Relaxed surfaces of Cu3Si2 (R-3m)

Miller indices refer to the conventional cell with roughly a = 2.7 Å, c = 29.8 Å. A slab's termination, or an adsorbate's site, needn't be the most stable one. Unless it was free, the lattice is the bulk crystal's, which may come from another functional.

A (01-15) slab (12 Cu and 8 Si atoms), relaxed in r2SCAN:
20
Lattice="2.6803 0 0 1.3402 10.5403 0 0 0 20.6431" pbc="T T F"
Si 2.68 9.247 7.046
Si 2.68 5.01 7.083
Cu 1.34 7.126 7.104
Cu 2.68 0.748 7.163
Cu 1.34 2.958 7.173
Cu 2.68 6.284 9.249
Si 1.34 8.414 9.214
Cu 2.68 2.118 9.269
Si 1.34 4.181 9.268
Cu 2.68 10.444 9.259
Cu 1.34 1.265 11.384
Si 2.68 3.294 11.429
Cu 1.34 5.424 11.395
Si 2.68 7.528 11.375
Cu 1.34 9.591 11.374
Cu 2.68 0.42 13.48
Cu 2.68 4.583 13.539
Cu 2.68 8.751 13.47
Si 1.34 2.462 13.598
Si 1.34 6.699 13.56

A (01-15) slab with CO2H added as an adsorbate (1 C, 24 Cu, 1 H, 2 O and 16 Si atoms), relaxed in r2SCAN with the first 20 atoms held:
44
Lattice="5.3607 0 0 1.3402 10.5403 0 0 0 20.6431" pbc="T T F"
Si 2.68 5.01 5.833
Si 5.361 5.01 5.833
Si 2.68 9.247 5.796
Si 5.361 9.247 5.796
Cu 2.68 0.748 5.913
Cu 5.361 0.748 5.913
Cu 1.34 2.958 5.923
Cu 4.021 2.958 5.923
Cu 1.34 7.126 5.854
Cu 4.021 7.126 5.854
Cu 2.68 2.118 8.019
Cu 5.361 2.118 8.019
Si 1.34 4.181 8.018
Si 4.021 4.181 8.018
Cu 2.68 6.284 7.999
Cu 5.361 6.284 7.999
Si 1.34 8.414 7.964
Si 4.021 8.414 7.964
Cu 2.68 10.444 8.009
Cu 5.361 10.444 8.009
Cu 1.338 1.274 10.134
Cu 4.009 1.271 10.138
Cu 1.336 5.412 10.121
Si 2.626 7.525 10.124
Si 5.406 7.532 10.105
Cu 1.341 9.615 10.135
Si 2.678 3.313 10.215
Si 5.353 3.309 10.212
Cu 4.016 5.446 10.168
Cu 4.015 9.566 10.154
Cu 2.674 0.417 12.22
Cu 5.35 0.423 12.238
Cu 2.63 8.703 12.235
Cu 5.398 8.705 12.22
Cu 2.644 4.644 12.331
Cu 5.386 4.642 12.312
Si 4.018 6.704 12.312
Si 1.331 2.475 12.359
Si 4.012 2.488 12.366
Si 1.333 6.703 12.983
C 1.031 6.762 14.912
O 5.24 6.767 15.3
H 2.906 6.783 15.377
O 2.031 6.799 15.799

A (01-15) slab with CO2H added as an adsorbate (1 C, 24 Cu, 1 H, 2 O and 16 Si atoms), relaxed in r2SCAN with the first 20 atoms held:
44
Lattice="5.3607 0 0 1.3402 10.5403 0 0 0 20.6431" pbc="T T F"
Si 2.68 5.01 5.833
Si 5.361 5.01 5.833
Si 2.68 9.247 5.796
Si 5.361 9.247 5.796
Cu 2.68 0.748 5.913
Cu 5.361 0.748 5.913
Cu 1.34 2.958 5.923
Cu 4.021 2.958 5.923
Cu 1.34 7.126 5.854
Cu 4.021 7.126 5.854
Cu 2.68 2.118 8.019
Cu 5.361 2.118 8.019
Si 1.34 4.181 8.018
Si 4.021 4.181 8.018
Cu 2.68 6.284 7.999
Cu 5.361 6.284 7.999
Si 1.34 8.414 7.964
Si 4.021 8.414 7.964
Cu 2.68 10.444 8.009
Cu 5.361 10.444 8.009
Cu 1.332 1.272 10.143
Cu 4.014 1.281 10.137
Si 2.693 7.538 10.064
Si 5.37 7.527 10.121
Si 2.67 3.324 10.2
Si 5.358 3.328 10.217
Cu 4.03 5.443 10.152
Cu 1.323 5.454 10.16
Cu 1.332 9.586 10.152
Cu 4.031 9.586 10.151
Cu 2.674 0.41 12.231
Cu 5.347 0.412 12.23
Cu 2.676 8.688 12.19
Cu 2.67 4.655 12.264
Cu 5.35 8.671 12.272
Si 1.334 2.474 12.362
Si 4.011 2.477 12.351
Cu 5.36 4.662 12.358
Si 1.322 6.692 12.815
Si 4.004 6.684 12.86
O 1.921 6.725 14.65
C 3.197 6.721 14.636
H 4.729 6.753 15.715
O 3.765 6.751 15.823

A (01-15) slab with CO2H added as an adsorbate (1 C, 24 Cu, 1 H, 2 O and 16 Si atoms), relaxed in r2SCAN with the first 20 atoms held:
44
Lattice="5.3607 0 0 1.3402 10.5403 0 0 0 20.6431" pbc="T T F"
Si 2.68 5.01 5.833
Si 5.361 5.01 5.833
Si 2.68 9.247 5.796
Si 5.361 9.247 5.796
Cu 2.68 0.748 5.913
Cu 5.361 0.748 5.913
Cu 1.34 2.958 5.923
Cu 4.021 2.958 5.923
Cu 1.34 7.126 5.854
Cu 4.021 7.126 5.854
Cu 2.68 2.118 8.019
Cu 5.361 2.118 8.019
Si 1.34 4.181 8.018
Si 4.021 4.181 8.018
Cu 2.68 6.284 7.999
Cu 5.361 6.284 7.999
Si 1.34 8.414 7.964
Si 4.021 8.414 7.964
Cu 2.68 10.444 8.009
Cu 5.361 10.444 8.009
Cu 1.331 1.276 10.138
Cu 4.01 1.277 10.138
Si 2.674 7.533 10.078
Si 5.354 7.528 10.108
Cu 1.333 9.588 10.148
Cu 4.021 9.588 10.148
Si 2.673 3.326 10.203
Si 5.353 3.326 10.21
Cu 1.329 5.451 10.151
Cu 4.021 5.45 10.152
Cu 2.671 0.416 12.23
Cu 5.351 0.413 12.231
Cu 2.676 8.694 12.202
Cu 5.352 8.676 12.249
Si 1.33 2.483 12.35
Cu 2.674 4.657 12.281
Cu 5.355 4.673 12.322
Si 4.016 2.481 12.35
Si 1.349 6.697 12.807
Si 4.002 6.695 12.809
O 1.547 6.745 14.662
O 3.801 6.742 14.664
C 2.674 6.755 15.234
H 2.674 6.77 16.326

A (01-15) slab with CO2H added as an adsorbate (1 C, 24 Cu, 1 H, 2 O and 16 Si atoms), relaxed in r2SCAN with the first 20 atoms held:
44
Lattice="5.3607 0 0 1.3402 10.5403 0 0 0 20.6431" pbc="T T F"
Si 2.68 5.01 5.833
Si 5.361 5.01 5.833
Si 2.68 9.247 5.796
Si 5.361 9.247 5.796
Cu 2.68 0.748 5.913
Cu 5.361 0.748 5.913
Cu 1.34 2.958 5.923
Cu 4.021 2.958 5.923
Cu 1.34 7.126 5.854
Cu 4.021 7.126 5.854
Cu 2.68 2.118 8.019
Cu 5.361 2.118 8.019
Si 1.34 4.181 8.018
Si 4.021 4.181 8.018
Cu 2.68 6.284 7.999
Cu 5.361 6.284 7.999
Si 1.34 8.414 7.964
Si 4.021 8.414 7.964
Cu 2.68 10.444 8.009
Cu 5.361 10.444 8.009
Cu 1.32 1.269 10.129
Cu 4.008 1.268 10.117
Cu 4.012 5.413 10.119
Si 5.324 7.521 10.092
Cu 4.005 9.606 10.141
Si 2.666 3.299 10.213
Si 5.349 3.301 10.216
Cu 1.341 5.433 10.163
Si 2.743 7.533 10.181
Cu 1.353 9.557 10.155
Cu 2.665 0.432 12.205
Cu 5.32 0.428 12.191
Cu 5.312 8.712 12.164
Cu 2.688 4.621 12.325
Cu 5.306 4.614 12.333
Si 1.289 6.68 12.27
Si 1.314 2.475 12.364
Si 3.995 2.47 12.362
Cu 2.684 8.695 12.366
Si 4.017 6.675 12.864
O 3.969 6.879 14.623
O 2.781 8.797 14.596
C 3.399 7.916 15.177
H 3.522 7.937 16.267

A (01-15) slab (24 Cu and 16 Si atoms), relaxed in r2SCAN with the first 20 atoms held:
40
Lattice="5.3607 0 0 1.3402 10.5403 0 0 0 20.6431" pbc="T T F"
Si 2.68 5.01 5.833
Si 5.361 5.01 5.833
Si 2.68 9.247 5.796
Si 5.361 9.247 5.796
Cu 2.68 0.748 5.913
Cu 5.361 0.748 5.913
Cu 1.34 2.958 5.923
Cu 4.021 2.958 5.923
Cu 1.34 7.126 5.854
Cu 4.021 7.126 5.854
Cu 2.68 2.118 8.019
Cu 5.361 2.118 8.019
Si 1.34 4.181 8.018
Si 4.021 4.181 8.018
Cu 2.68 6.284 7.999
Cu 5.361 6.284 7.999
Si 1.34 8.414 7.964
Si 4.021 8.414 7.964
Cu 2.68 10.444 8.009
Cu 5.361 10.444 8.009
Cu 1.331 1.25 10.141
Cu 4.011 1.25 10.141
Si 2.675 7.517 10.147
Si 5.355 7.517 10.147
Cu 1.335 9.583 10.132
Cu 4.016 9.583 10.132
Si 2.673 3.272 10.206
Si 5.353 3.272 10.206
Cu 1.337 5.406 10.152
Cu 4.017 5.406 10.152
Cu 2.672 0.402 12.245
Cu 5.352 0.402 12.246
Cu 2.675 8.742 12.24
Cu 5.354 8.741 12.24
Cu 2.674 4.568 12.311
Cu 5.355 4.569 12.311
Si 1.336 6.684 12.313
Si 4.016 6.684 12.313
Si 1.332 2.439 12.369
Si 4.012 2.439 12.369

A (01-15) slab (24 Cu and 16 Si atoms), relaxed in HSE06+D4 with the first 20 atoms held:
40
Lattice="5.3607 0 0 1.3402 10.5403 0 0 0 20.6431" pbc="T T F"
Si 2.68 5.01 5.833
Si 5.361 5.01 5.833
Si 2.68 9.247 5.796
Si 5.361 9.247 5.796
Cu 2.68 0.748 5.913
Cu 5.361 0.748 5.913
Cu 1.34 2.958 5.923
Cu 4.021 2.958 5.923
Cu 1.34 7.126 5.854
Cu 4.021 7.126 5.854
Cu 2.68 2.118 8.019
Cu 5.361 2.118 8.019
Si 1.34 4.181 8.018
Si 4.021 4.181 8.018
Cu 2.68 6.284 7.999
Cu 5.361 6.284 7.999
Si 1.34 8.414 7.964
Si 4.021 8.414 7.964
Cu 2.68 10.444 8.009
Cu 5.361 10.444 8.009
Cu 1.332 1.295 10.102
Cu 4.012 1.295 10.102
Si 2.665 3.339 10.119
Si 5.345 3.339 10.119
Cu 1.329 5.455 10.096
Cu 4.009 5.455 10.096
Si 2.673 7.588 10.053
Si 5.354 7.588 10.053
Cu 1.334 9.637 10.102
Cu 4.014 9.637 10.102
Cu 2.661 0.472 12.211
Cu 5.342 0.472 12.211
Si 1.33 6.75 12.207
Si 4.01 6.75 12.207
Cu 2.665 8.79 12.186
Cu 5.345 8.79 12.186
Si 1.321 2.53 12.286
Si 4.001 2.53 12.286
Cu 2.671 4.643 12.258
Cu 5.352 4.643 12.258

A (01-15) slab with CO2H added as an adsorbate (1 C, 24 Cu, 1 H, 2 O and 16 Si atoms), relaxed in HSE06+D4 with the first 20 atoms held:
44
Lattice="5.3607 0 0 1.3402 10.5403 0 0 0 20.6431" pbc="T T F"
Si 2.68 5.01 5.833
Si 5.361 5.01 5.833
Si 2.68 9.247 5.796
Si 5.361 9.247 5.796
Cu 2.68 0.748 5.913
Cu 5.361 0.748 5.913
Cu 1.34 2.958 5.923
Cu 4.021 2.958 5.923
Cu 1.34 7.126 5.854
Cu 4.021 7.126 5.854
Cu 2.68 2.118 8.019
Cu 5.361 2.118 8.019
Si 1.34 4.181 8.018
Si 4.021 4.181 8.018
Cu 2.68 6.284 7.999
Cu 5.361 6.284 7.999
Si 1.34 8.414 7.964
Si 4.021 8.414 7.964
Cu 2.68 10.444 8.009
Cu 5.361 10.444 8.009
Si 2.639 7.599 10.022
Si 5.4 7.603 10.016
Cu 1.333 1.316 10.098
Cu 4.005 1.315 10.104
Si 2.662 3.383 10.115
Si 5.334 3.381 10.109
Cu 1.331 5.483 10.116
Cu 4.005 5.508 10.123
Cu 4.013 9.615 10.131
Cu 1.337 9.66 10.113
Cu 2.666 0.48 12.195
Cu 5.341 0.484 12.207
Cu 2.632 8.728 12.189
Cu 5.382 8.734 12.173
Si 1.323 2.555 12.265
Si 4.008 2.56 12.281
Cu 2.645 4.688 12.286
Cu 5.366 4.68 12.266
Si 4.013 6.727 12.286
Si 1.317 6.736 12.876
C 0.984 6.792 14.797
O 5.19 6.799 15.158
H 2.841 6.819 15.299
O 1.959 6.834 15.699

A (01-15) slab with CO2H added as an adsorbate (1 C, 24 Cu, 1 H, 2 O and 16 Si atoms), relaxed in HSE06+D4 with the first 20 atoms held:
44
Lattice="5.3607 0 0 1.3402 10.5403 0 0 0 20.6431" pbc="T T F"
Si 2.68 5.01 5.833
Si 5.361 5.01 5.833
Si 2.68 9.247 5.796
Si 5.361 9.247 5.796
Cu 2.68 0.748 5.913
Cu 5.361 0.748 5.913
Cu 1.34 2.958 5.923
Cu 4.021 2.958 5.923
Cu 1.34 7.126 5.854
Cu 4.021 7.126 5.854
Cu 2.68 2.118 8.019
Cu 5.361 2.118 8.019
Si 1.34 4.181 8.018
Si 4.021 4.181 8.018
Cu 2.68 6.284 7.999
Cu 5.361 6.284 7.999
Si 1.34 8.414 7.964
Si 4.021 8.414 7.964
Cu 2.68 10.444 8.009
Cu 5.361 10.444 8.009
Si 2.688 7.612 9.986
Si 5.365 7.606 10.02
Cu 1.326 1.324 10.107
Cu 4.008 1.331 10.101
Si 2.654 3.407 10.107
Si 5.342 3.408 10.125
Cu 1.314 5.525 10.135
Cu 4.023 5.516 10.133
Cu 1.328 9.639 10.132
Cu 4.024 9.639 10.131
Cu 2.667 8.72 12.146
Cu 2.66 0.478 12.207
Cu 5.336 0.479 12.208
Cu 2.657 4.695 12.233
Cu 5.346 8.698 12.226
Si 1.316 2.556 12.279
Si 3.999 2.56 12.266
Cu 5.347 4.719 12.317
Si 1.337 6.728 12.762
Si 3.982 6.729 12.797
O 1.936 6.753 14.622
C 3.199 6.774 14.591
H 4.746 6.852 15.635
O 3.788 6.842 15.757
